Relaxed structures from a DFT study of these cases:
- a Ga dangling bond (backed by three N) with added H near the interface of SiO2 on GaN(1-100)
- a Ga dangling bond (backed by three N) near the interface of SiO2 on GaN(1-100)

They can include metastable forms and reference structures, such as a clean host or a free molecule. Learned potentials proposed many of the starting structures, and made any amorphous part.

A periodic cell (Ga80H4N80O70Si35, charge +1, net moment 1 μB), relaxed in HSE06:
269
Lattice="12.7344 0 0 0 10.3688 0 -0.7418 0.9081 25.2844" pbc="T T T"
N 10.882 4.699 0.423
Ga 10.893 2.724 0.598
N 4.559 4.832 0.629
Ga 1.38 8.041 0.598
N 10.839 9.885 0.646
N 1.449 10.031 0.604
Ga 1.392 2.79 0.691
N 7.701 4.604 0.701
N 1.383 4.742 0.675
Ga 10.919 7.931 0.653
Ga 7.725 8.013 0.699
Ga 4.579 2.874 0.805
Ga 4.538 8.052 0.805
N 4.607 10.006 0.833
Ga 7.718 2.691 0.944
N 7.683 9.982 0.91
Ga 12.507 0.234 1.496
Ga 9.325 5.358 1.544
Ga 12.47 5.42 1.471
N 12.498 2.183 1.578
Ga 6.157 5.42 1.649
Ga 2.956 5.475 1.594
N 9.331 7.307 1.631
N 12.538 7.373 1.588
Ga 9.334 0.207 1.722
Ga 2.972 0.277 1.692
N 2.969 2.228 1.689
N 9.391 2.151 1.728
N 2.905 7.417 1.673
N 6.146 7.363 1.69
Ga 6.133 0.263 1.838
N 6.099 2.201 1.837
Ga 12.499 2.819 3.415
N 2.96 4.807 3.438
N 9.337 4.771 3.421
N 12.494 4.783 3.354
Ga 12.521 8.003 3.422
N 12.517 9.968 3.379
Ga 2.956 2.85 3.504
Ga 9.361 2.818 3.52
N 6.141 4.798 3.496
Ga 2.929 8.02 3.499
Ga 6.147 7.995 3.522
Ga 9.34 7.966 3.465
N 9.341 9.925 3.528
N 2.954 9.978 3.504
Ga 6.137 2.848 3.607
N 6.137 9.944 3.615
Ga 1.341 5.425 4.338
Ga 10.935 5.416 4.343
Ga 1.341 0.245 4.37
Ga 7.76 0.224 4.45
Ga 10.953 0.219 4.378
N 1.345 2.202 4.384
N 10.951 2.177 4.414
Ga 4.536 5.439 4.398
Ga 7.758 5.418 4.387
N 1.344 7.377 4.417
N 4.528 7.384 4.428
N 7.752 7.363 4.424
N 10.947 7.366 4.392
Ga 4.528 0.243 4.456
N 4.526 2.199 4.463
N 7.764 2.184 4.451
Ga 1.352 2.833 6.216
Ga 10.933 2.827 6.233
N 1.355 4.79 6.197
N 4.549 4.794 6.244
N 7.752 4.784 6.236
N 10.928 4.784 6.204
Ga 1.359 8.015 6.247
Ga 10.946 8.005 6.229
N 1.358 9.971 6.221
N 10.943 9.96 6.228
Ga 4.542 2.84 6.271
Ga 7.758 2.829 6.267
Ga 4.535 8.015 6.263
Ga 7.749 8.008 6.254
N 4.535 9.966 6.28
N 7.751 9.96 6.281
Ga 2.941 5.43 7.134
Ga 6.155 5.426 7.145
Ga 9.348 5.419 7.147
Ga 12.509 5.425 7.144
N 2.94 2.194 7.152
N 6.153 2.195 7.169
N 9.348 2.191 7.186
N 12.51 2.19 7.161
N -0.21 7.377 7.209
N 2.942 7.383 7.207
N 6.138 7.377 7.173
N 9.355 7.372 7.162
Ga 2.937 10.608 7.159
Ga 6.141 10.607 7.154
Ga 9.357 10.604 7.151
Ga 12.519 10.604 7.158
Ga -0.23 2.836 8.979
Ga 2.948 2.837 8.964
Ga 6.157 2.842 8.987
Ga 9.341 2.837 9.013
N -0.228 4.793 8.996
N 2.946 4.795 8.977
N 6.162 4.795 8.997
N 9.346 4.787 9.001
Ga 6.135 8.018 8.998
Ga 9.365 8.015 8.983
N -0.211 9.966 9.002
N 2.948 9.968 9.002
N 6.139 9.969 8.989
N 9.35 9.972 8.994
Ga -0.191 8.016 9.053
Ga 2.943 8.021 9.052
N 1.363 2.179 9.868
N 4.557 2.185 9.873
N 10.926 2.202 9.946
Ga 4.549 5.439 9.867
Ga 7.762 5.41 9.924
Ga 10.924 5.415 9.947
Ga 1.361 5.453 9.908
N 7.753 7.364 9.871
Ga 1.373 10.586 9.94
Ga 4.539 10.595 9.894
Ga 7.74 10.629 9.852
Ga 10.941 10.611 9.911
N 7.735 2.215 9.954
N 4.544 7.39 9.986
N 10.942 7.37 9.96
N 1.391 7.399 10.084
Ga 1.368 2.87 11.64
Ga 7.776 8.039 11.641
Ga 4.531 2.859 11.658
N 1.354 4.835 11.724
N 4.555 4.816 11.685
N 4.544 9.943 11.744
N 7.723 9.985 11.67
N 10.938 9.958 11.74
Ga 7.724 2.854 11.799
Ga 10.94 2.855 11.774
N 7.781 4.795 11.803
N 10.901 4.802 11.806
Ga 4.548 8.009 11.832
Ga 10.953 8.008 11.774
N 1.384 9.933 11.778
Ga 1.39 8.013 12.001
N 2.944 2.228 12.532
Ga 6.136 10.604 12.536
N -0.17 2.153 12.615
N 9.331 2.157 12.645
Ga 6.139 5.36 12.647
N 6.243 7.367 12.648
Ga 9.329 10.596 12.597
N 6.088 2.157 12.713
Ga 2.967 5.406 12.66
N 9.307 7.432 12.663
Ga -0.206 10.557 12.695
Ga -0.22 5.372 12.756
Ga 9.348 5.444 12.811
Ga 2.953 10.598 12.78
N -0.254 7.33 12.913
N 3.095 7.371 13.095
H 9.364 2.436 13.626
Si 0.034 2.764 14.246
Si 2.887 2.867 14.169
O 2.902 4.45 14.169
O 5.992 4.398 14.191
O 9.057 9.779 14.188
Si 5.745 2.83 14.326
O -0.175 4.344 14.254
Si 6.391 7.87 14.289
Si 9.216 8.189 14.256
O -0.215 9.63 14.269
O 6.188 9.567 14.255
Si 12.154 8.097 14.515
O 9.482 5.092 14.595
O 1.505 2.292 14.78
O 4.266 2.34 14.818
Si 3.579 7.523 14.864
O 7.834 7.604 14.94
O 10.602 7.814 14.944
O 11.643 1.937 15.049
O 5.173 7.127 14.991
H 6.566 10.077 14.99
O 6.639 2.072 15.418
O 3.65 8.992 15.605
O 2.797 6.494 15.812
O 0.146 7.4 15.761
Si 9.351 4.712 16.152
O 7.893 4.08 16.398
Si 11.365 2.307 16.595
O 10.389 3.56 16.59
Si 7.264 2.674 16.799
O 8.231 1.446 17.122
Si 3.835 9.21 17.24
O 0.031 2.717 17.263
O 9.523 5.854 17.275
O 10.762 1.041 17.384
Si 2.746 6.445 17.45
Si 0.051 7.598 17.382
O 0.323 9.176 17.6
O 2.713 10.311 17.601
O 1.216 6.616 17.929
O 3.606 7.744 17.892
O 5.233 9.685 17.937
O 6.308 2.98 18.038
O 3.382 5.128 18.118
Si 9.358 1.073 18.185
O 11.429 7.261 18.155
Si 1.387 9.996 18.482
Si 10.07 6.532 18.634
Si 0.42 2.517 18.819
O 9.035 10.014 18.774
O 0.79 0.976 19.085
O 1.635 3.475 19.114
O 8.903 7.517 19.143
O 9.4 2.24 19.301
O 4.153 2.868 19.339
Si 3.086 4.065 19.319
Si 5.73 2.6 19.494
Si 5.595 9.887 19.549
O 1.828 8.999 19.644
O 11.925 2.952 19.747
O 6.019 1.052 19.787
Si 8.527 8.917 19.827
O 10.411 5.612 19.939
O 6.906 9.018 19.978
Si 10.574 2.401 20.415
O 4.279 9.606 20.464
O 6.384 3.443 20.713
O 3.112 4.727 20.777
Si 2.9 8.803 20.818
O 10.868 0.918 20.942
O 3.334 7.275 20.911
O 8.152 5.343 21.161
O 5.471 5.834 21.221
O 9.386 9.123 21.199
Si 9.748 5.085 21.331
O 10.062 3.5 21.47
Si 6.679 4.8 21.54
Si 3.875 5.915 21.521
O 12.032 9.003 21.768
Si 10.685 9.923 21.785
O 2.033 9.181 22.113
O 10.335 5.756 22.715
Si 0.56 9.306 22.78
O 3.472 5.806 23.095
O 0.294 10.887 23.117
O 6.686 4.676 23.161
O 10.501 10.431 23.298
O 8.194 11.041 23.836
O 2.613 0.885 23.855
O 5.412 11.068 23.897
O 8.26 6.593 23.953
Si 9.865 6.458 24.11
O 5.618 6.81 24.136
O 0.543 8.443 24.141
Si 9.727 1.034 24.289
Si 1.081 1.289 24.266
Si 6.887 5.845 24.254
O 10.073 2.595 24.372
O 0.778 2.851 24.375
Si 4.027 6.619 24.367
O 10.426 7.916 24.376
Si 4.014 1.296 24.508
O 3.466 8.096 24.524
H 7.029 8.723 24.47
Si 6.843 1.166 24.552
O 4.058 2.888 24.551
O 6.932 2.738 24.667
H 0.673 5.982 24.994

A periodic cell (Ga80H5N80O70Si35, charge +1), relaxed in r2SCAN:
270
Lattice="12.7344 0 0 0 10.3688 0 -0.7418 0.9081 25.2844" pbc="T T T"
N 10.895 4.704 0.408
Ga 10.906 2.732 0.576
N 4.576 4.843 0.623
Ga 10.936 7.94 0.639
Ga 1.396 8.046 0.597
N 10.855 9.892 0.639
N 1.467 10.035 0.593
Ga 1.408 2.797 0.667
N 7.714 4.614 0.69
N 1.398 4.75 0.659
Ga 7.74 8.019 0.683
Ga 4.599 2.887 0.784
Ga 4.554 8.065 0.796
N 4.627 10.017 0.821
Ga 7.731 2.702 0.925
N 7.7 9.987 0.896
Ga 12.481 5.428 1.448
Ga 12.523 0.24 1.475
Ga 9.338 5.366 1.526
N 12.514 2.191 1.562
Ga 6.173 5.429 1.641
Ga 2.972 5.484 1.579
N 9.346 7.313 1.621
N 12.551 7.377 1.587
Ga 9.348 0.212 1.708
Ga 2.991 0.284 1.677
N 2.987 2.236 1.669
N 9.405 2.157 1.711
N 2.922 7.424 1.671
N 6.164 7.373 1.682
Ga 6.152 0.27 1.827
N 6.114 2.209 1.825
N 12.506 4.793 3.345
Ga 12.512 2.83 3.391
N 2.971 4.818 3.429
N 9.348 4.78 3.411
Ga 12.533 8.009 3.413
N 12.53 9.97 3.365
Ga 9.361 2.828 3.495
Ga 2.981 2.863 3.477
N 6.154 4.804 3.49
Ga 2.95 8.027 3.49
Ga 6.161 8.004 3.514
Ga 9.345 7.971 3.451
N 9.349 9.927 3.518
N 2.972 9.983 3.492
Ga 6.151 2.856 3.596
N 6.151 9.954 3.607
Ga 1.357 0.25 4.34
N 1.363 2.2 4.345
Ga 1.352 5.439 4.318
Ga 10.945 5.427 4.324
Ga 7.771 0.231 4.447
Ga 10.962 0.221 4.351
N 7.778 2.192 4.447
N 10.959 2.171 4.377
Ga 4.551 5.448 4.393
Ga 7.767 5.426 4.383
N 1.357 7.39 4.423
N 4.543 7.392 4.425
N 7.765 7.369 4.421
N 10.959 7.376 4.397
Ga 4.543 0.252 4.452
N 4.537 2.208 4.456
Ga 1.44 2.762 6.169
Ga 10.861 2.75 6.189
N 10.892 4.738 6.17
N 1.399 4.75 6.166
N 4.557 4.806 6.239
N 7.762 4.794 6.232
Ga 1.421 8.086 6.224
Ga 10.912 8.066 6.209
N 1.373 10.033 6.21
N 10.948 10.014 6.221
Ga 7.752 2.84 6.267
Ga 4.568 2.853 6.269
Ga 4.557 8.021 6.263
Ga 7.752 8.012 6.255
N 4.55 9.97 6.273
N 7.756 9.961 6.275
Ga 12.512 4.756 7.12
Ga 2.958 5.446 7.143
Ga -0.206 0.27 7.164
N 2.976 2.195 7.161
N 6.162 2.201 7.17
N 9.33 2.187 7.199
N 12.517 2.287 7.156
Ga 6.164 5.435 7.155
Ga 9.347 5.431 7.16
N 2.947 7.398 7.202
N 6.149 7.383 7.175
N 9.373 7.383 7.16
N -0.194 7.654 7.239
Ga 2.97 10.615 7.176
Ga 6.151 10.612 7.166
Ga 9.342 10.605 7.172
H -0.171 6.651 7.353
Ga 6.165 2.848 9.001
Ga 9.33 2.849 9.036
Ga 2.969 2.854 8.98
N -0.222 4.768 9.012
N 2.949 4.811 8.972
N 6.169 4.801 8.994
N 9.356 4.798 8.998
Ga 6.143 8.025 9.015
Ga 9.369 8.024 8.999
N 2.956 9.979 9.001
N 6.144 9.974 8.989
N 9.351 9.977 9
N -0.206 10.053 9.018
Ga -0.229 2.773 9.07
Ga 2.959 8.036 9.068
Ga -0.176 8.125 9.155
N 1.391 2.188 9.886
N 4.564 2.195 9.873
Ga 7.763 5.415 9.947
Ga 1.375 5.476 9.917
Ga 4.561 5.451 9.885
N 7.766 7.367 9.867
Ga 4.554 10.603 9.923
Ga 7.732 10.632 9.89
Ga 10.92 10.626 9.945
N 7.738 2.22 9.962
N 10.907 2.21 9.973
Ga 10.921 5.43 9.962
N 4.548 7.399 9.986
N 10.961 7.386 9.962
Ga 1.402 10.602 9.972
N 1.396 7.421 10.091
Ga 1.382 2.888 11.668
Ga 4.552 2.854 11.678
N 1.356 4.849 11.72
N 4.558 4.811 11.684
Ga 7.771 8.043 11.659
N 4.528 9.967 11.738
N 7.721 9.988 11.686
N 10.943 9.96 11.748
Ga 7.707 2.842 11.831
Ga 10.931 2.866 11.818
N 7.785 4.784 11.801
N 10.906 4.812 11.807
Ga 10.951 8.011 11.805
N 1.385 9.941 11.782
Ga 4.572 8.034 11.861
Ga 1.418 8.024 12.058
N 2.952 2.235 12.535
N -0.165 2.158 12.622
N 6.247 7.341 12.617
Ga 9.318 10.592 12.621
N 6.085 2.147 12.728
N 9.329 2.158 12.667
Ga 2.984 5.425 12.665
Ga 6.144 5.387 12.664
N 9.315 7.428 12.664
Ga -0.205 10.557 12.719
Ga 2.964 10.624 12.745
Ga 6.132 10.553 12.684
Ga -0.216 5.382 12.769
Ga 9.336 5.448 12.826
N -0.245 7.332 12.924
N 3.096 7.377 13.119
H 9.348 2.432 13.653
Si 2.893 2.873 14.182
O 5.991 4.416 14.189
O 2.873 4.46 14.162
O 6.09 9.54 14.2
O 9.153 9.779 14.212
H 2.891 10.285 14.219
Si 0.033 2.766 14.263
Si 5.758 2.844 14.34
O -0.194 4.348 14.264
Si 6.368 7.967 14.271
Si 9.212 8.184 14.279
O -0.225 9.62 14.288
Si 12.149 8.081 14.54
O 9.469 5.023 14.59
O 1.506 2.304 14.792
O 4.273 2.366 14.836
Si 3.629 7.482 14.914
O 7.824 7.596 14.903
O 5.206 7.072 14.95
O 10.602 7.756 14.956
O 11.642 1.922 15.055
O 6.682 2.144 15.426
O 3.689 8.921 15.696
O 0.167 7.378 15.772
O 2.847 6.447 15.866
Si 9.361 4.706 16.169
O 7.9 4.128 16.512
Si 11.366 2.286 16.607
O 10.385 3.536 16.608
Si 7.278 2.689 16.825
O 8.259 1.465 17.129
O 9.616 5.883 17.241
O 0.041 2.712 17.258
Si 3.898 9.175 17.306
O 10.782 1.024 17.422
Si 0.099 7.594 17.395
Si 2.786 6.419 17.503
O 0.403 9.174 17.572
O 2.797 10.307 17.668
O 1.243 6.593 17.958
O 3.631 7.718 17.981
O 5.293 9.638 18.01
O 6.3 2.932 18.067
Si 9.359 1.065 18.2
O 3.424 5.1 18.176
O 11.476 7.304 18.198
Si 1.434 9.998 18.491
Si 10.117 6.54 18.627
Si 0.428 2.511 18.814
O 9.027 10.012 18.806
O 0.807 0.973 19.083
O 1.635 3.478 19.128
O 8.931 7.501 19.148
O 9.395 2.229 19.328
Si 3.107 4.013 19.347
O 4.144 2.786 19.363
Si 5.731 2.551 19.521
Si 5.63 9.845 19.613
O 11.93 2.943 19.744
O 1.819 9.007 19.683
Si 8.549 8.892 19.849
O 6.045 1.015 19.866
O 10.438 5.591 19.925
O 6.936 8.974 20.06
Si 10.585 2.388 20.421
O 4.307 9.546 20.523
O 6.368 3.433 20.73
O 3.159 4.642 20.826
Si 2.908 8.76 20.828
O 3.283 7.209 20.88
O 10.894 0.904 20.952
O 8.164 5.332 21.154
O 5.484 5.85 21.222
O 9.422 9.088 21.22
Si 9.764 5.072 21.314
O 10.081 3.489 21.485
Si 6.685 4.799 21.53
Si 3.882 5.884 21.517
O 12.06 8.973 21.772
Si 10.716 9.901 21.786
O 2.069 9.127 22.152
O 10.351 5.761 22.699
Si 0.585 9.275 22.784
O 3.484 5.806 23.1
O 0.32 10.865 23.107
O 6.691 4.685 23.159
O 10.538 10.416 23.306
O 2.635 0.89 23.838
O 8.219 11.042 23.817
O 8.272 6.611 23.943
O 5.434 11.07 23.88
Si 9.879 6.468 24.085
O 5.632 6.835 24.134
Si 1.1 1.287 24.245
Si 6.898 5.86 24.238
O 0.545 8.419 24.155
Si 9.753 1.034 24.271
O 10.102 2.599 24.354
O 0.789 2.851 24.354
Si 4.04 6.635 24.355
O 10.449 7.924 24.365
Si 6.866 1.172 24.531
Si 4.037 1.305 24.488
O 4.086 2.9 24.532
O 3.471 8.112 24.517
H 7.058 8.731 24.461
O 6.96 2.745 24.65
H 0.689 6 24.977

A periodic cell (Ga80H5N80O70Si35, charge +1), relaxed in r2SCAN:
270
Lattice="12.7344 0 0 0 10.3688 0 -0.7418 0.9081 25.2844" pbc="T T T"
N 10.889 4.707 0.406
Ga 10.901 2.735 0.579
N 4.567 4.841 0.627
Ga 10.927 7.942 0.628
Ga 1.39 8.046 0.593
N 10.848 9.894 0.638
N 1.461 10.034 0.595
Ga 1.403 2.797 0.673
N 7.705 4.613 0.691
N 1.394 4.75 0.659
Ga 7.722 8.021 0.67
Ga 4.589 2.885 0.796
Ga 4.542 8.064 0.805
N 4.616 10.016 0.828
Ga 7.725 2.703 0.933
N 7.692 9.989 0.897
Ga 12.476 5.427 1.447
Ga 12.517 0.243 1.474
Ga 9.33 5.365 1.522
N 12.508 2.192 1.565
Ga 6.165 5.428 1.643
Ga 2.964 5.481 1.585
N 9.33 7.314 1.598
N 12.544 7.378 1.575
Ga 9.341 0.217 1.706
Ga 2.98 0.284 1.686
N 2.977 2.234 1.682
N 9.401 2.16 1.716
N 2.907 7.423 1.682
N 6.153 7.373 1.684
Ga 6.144 0.27 1.831
N 6.108 2.208 1.831
N 12.504 4.791 3.338
Ga 12.509 2.828 3.398
N 2.967 4.814 3.432
N 9.341 4.781 3.406
Ga 9.321 7.977 3.418
Ga 12.524 8.016 3.394
N 12.523 9.976 3.366
Ga 9.363 2.829 3.505
Ga 2.966 2.856 3.495
N 6.148 4.806 3.492
Ga 2.933 8.027 3.501
Ga 6.148 8.004 3.517
N 9.345 9.933 3.517
N 2.957 9.982 3.504
Ga 6.145 2.856 3.601
N 6.142 9.952 3.611
Ga 10.957 0.247 4.349
Ga 1.348 5.424 4.324
Ga 10.94 5.413 4.322
N 10.94 7.368 4.335
Ga 7.764 0.234 4.446
Ga 1.343 0.254 4.359
N 1.352 2.204 4.376
N 7.773 2.193 4.446
N 10.958 2.193 4.399
Ga 4.544 5.444 4.396
Ga 7.764 5.427 4.38
N 1.326 7.381 4.436
N 4.527 7.391 4.431
N 7.757 7.373 4.417
Ga 4.535 0.252 4.456
N 4.532 2.206 4.459
Ga 10.863 8.077 6.097
Ga 1.372 2.82 6.21
Ga 10.933 2.823 6.225
N 1.385 4.782 6.179
N 4.561 4.802 6.24
N 7.765 4.795 6.228
N 10.938 4.784 6.185
Ga 1.408 8.051 6.231
N 1.353 9.973 6.224
N 10.947 9.991 6.208
Ga 4.555 2.846 6.272
Ga 7.764 2.839 6.265
Ga 4.543 8.023 6.267
Ga 7.743 8.017 6.252
N 4.539 9.97 6.278
N 7.758 9.966 6.275
Ga -0.192 5.315 7.123
Ga 2.96 5.429 7.142
Ga 9.358 5.422 7.145
N 9.382 7.387 7.146
N 2.951 2.197 7.151
N 6.163 2.203 7.165
N 9.356 2.204 7.184
N 12.518 2.2 7.159
Ga 6.168 5.431 7.153
N 12.44 7.326 7.245
N 2.922 7.388 7.216
N 6.142 7.383 7.172
Ga 2.952 10.617 7.175
Ga 6.149 10.615 7.164
Ga 9.351 10.623 7.16
Ga 12.52 10.617 7.164
H 11.591 7.18 7.808
Ga -0.217 2.833 8.996
Ga 2.972 2.846 8.974
Ga 6.174 2.848 8.996
Ga 9.349 2.848 9.025
N -0.206 4.796 8.99
N 2.964 4.804 8.974
N 6.182 4.801 8.993
N 9.369 4.802 8.993
Ga 6.156 8.026 9.012
Ga 9.376 8.04 8.991
N -0.187 9.999 9.009
N 2.963 9.978 9.001
N 6.154 9.974 8.986
N 9.365 9.987 8.99
Ga 2.983 8.038 9.078
Ga -0.093 8.109 9.248
N 1.381 2.196 9.872
N 4.573 2.193 9.868
N 10.938 2.214 9.95
Ga 4.573 5.446 9.883
Ga 7.78 5.414 9.94
Ga 1.385 5.451 9.922
N 7.784 7.369 9.859
N 10.984 7.383 9.947
Ga 4.565 10.604 9.919
Ga 7.744 10.637 9.883
Ga 10.942 10.63 9.93
N 7.751 2.222 9.954
Ga 10.943 5.413 9.963
N 4.568 7.397 9.986
Ga 1.41 10.616 9.966
N 1.451 7.4 10.128
Ga 1.385 2.88 11.657
Ga 4.561 2.852 11.672
N 1.368 4.84 11.728
N 4.569 4.81 11.683
Ga 7.782 8.042 11.653
N 4.539 9.965 11.735
N 7.732 9.987 11.677
N 10.957 9.958 11.734
Ga 7.72 2.842 11.822
Ga 10.949 2.858 11.796
N 7.796 4.784 11.796
N 10.917 4.807 11.808
Ga 10.962 8.01 11.802
N 1.394 9.939 11.776
Ga 4.587 8.032 11.86
Ga 1.444 8.025 12.088
N 2.96 2.233 12.528
N -0.156 2.153 12.62
N 6.261 7.339 12.614
Ga 9.331 10.592 12.609
N 6.097 2.146 12.721
N 9.344 2.156 12.652
Ga 2.995 5.418 12.667
Ga 6.157 5.384 12.66
N 9.328 7.425 12.657
Ga -0.196 10.556 12.714
Ga 2.975 10.626 12.739
Ga 6.144 10.553 12.677
Ga -0.205 5.375 12.77
Ga 9.346 5.442 12.822
N -0.233 7.328 12.923
N 3.111 7.374 13.125
H 9.369 2.431 13.637
Si 2.903 2.869 14.177
O 6.001 4.413 14.185
O 2.888 4.456 14.166
O 6.102 9.54 14.194
O 9.17 9.779 14.2
H 2.898 10.278 14.211
Si 0.04 2.761 14.261
Si 5.768 2.841 14.334
O -0.187 4.343 14.266
Si 6.381 7.968 14.267
Si 9.224 8.184 14.272
O -0.214 9.616 14.282
Si 12.158 8.078 14.539
O 9.467 5.023 14.588
O 1.515 2.3 14.788
O 4.284 2.358 14.826
Si 3.644 7.48 14.918
O 7.837 7.598 14.899
O 5.221 7.073 14.951
O 10.612 7.753 14.952
O 11.651 1.916 15.054
O 6.692 2.142 15.42
O 3.701 8.921 15.697
O 0.176 7.377 15.771
O 2.86 6.446 15.869
Si 9.361 4.704 16.166
O 7.901 4.127 16.516
Si 11.369 2.284 16.604
O 10.385 3.532 16.599
Si 7.28 2.685 16.822
O 8.26 1.462 17.129
O 9.621 5.88 17.239
O 0.041 2.715 17.258
Si 3.903 9.176 17.307
O 10.785 1.022 17.419
Si 0.104 7.594 17.394
Si 2.793 6.421 17.506
O 0.404 9.175 17.571
O 2.799 10.307 17.665
O 1.25 6.595 17.957
O 3.637 7.72 17.984
O 5.297 9.642 18.012
O 6.295 2.924 18.061
Si 9.363 1.065 18.198
O 3.43 5.102 18.181
O 11.481 7.3 18.196
Si 1.436 10 18.489
Si 10.12 6.539 18.624
Si 0.429 2.514 18.814
O 9.031 10.013 18.808
O 0.811 0.975 19.08
O 1.635 3.483 19.126
O 8.934 7.502 19.143
O 9.398 2.232 19.323
Si 3.107 4.012 19.349
O 4.141 2.783 19.362
Si 5.729 2.55 19.518
Si 5.633 9.845 19.615
O 11.932 2.943 19.746
O 1.822 9.009 19.68
Si 8.552 8.891 19.848
O 6.045 1.016 19.87
O 10.437 5.591 19.924
O 6.939 8.973 20.059
Si 10.585 2.389 20.42
O 4.309 9.542 20.524
O 6.365 3.438 20.723
O 3.159 4.64 20.829
Si 2.908 8.761 20.828
O 3.276 7.208 20.883
O 10.891 0.905 20.951
O 8.16 5.335 21.149
O 5.479 5.854 21.225
O 9.422 9.086 21.22
Si 9.759 5.073 21.312
O 10.077 3.49 21.483
Si 6.681 4.802 21.527
Si 3.877 5.885 21.52
O 12.058 8.976 21.772
Si 10.714 9.903 21.786
O 2.067 9.133 22.151
O 10.343 5.761 22.698
Si 0.584 9.279 22.783
O 3.474 5.806 23.102
O 0.315 10.867 23.109
O 6.689 4.683 23.155
O 10.531 10.42 23.305
O 2.629 0.89 23.842
O 8.211 11.046 23.819
O 8.263 6.614 23.945
O 5.425 11.076 23.885
Si 9.871 6.468 24.083
O 5.622 6.83 24.135
Si 1.094 1.289 24.248
Si 6.89 5.857 24.238
O 0.545 8.42 24.152
Si 9.746 1.038 24.271
O 10.095 2.603 24.356
O 0.785 2.852 24.359
Si 4.029 6.631 24.36
O 10.442 7.925 24.356
H 7.019 8.741 24.447
Si 6.859 1.176 24.534
Si 4.028 1.306 24.495
O 4.074 2.901 24.542
O 3.461 8.108 24.527
O 6.954 2.749 24.655
H 0.688 5.998 24.977
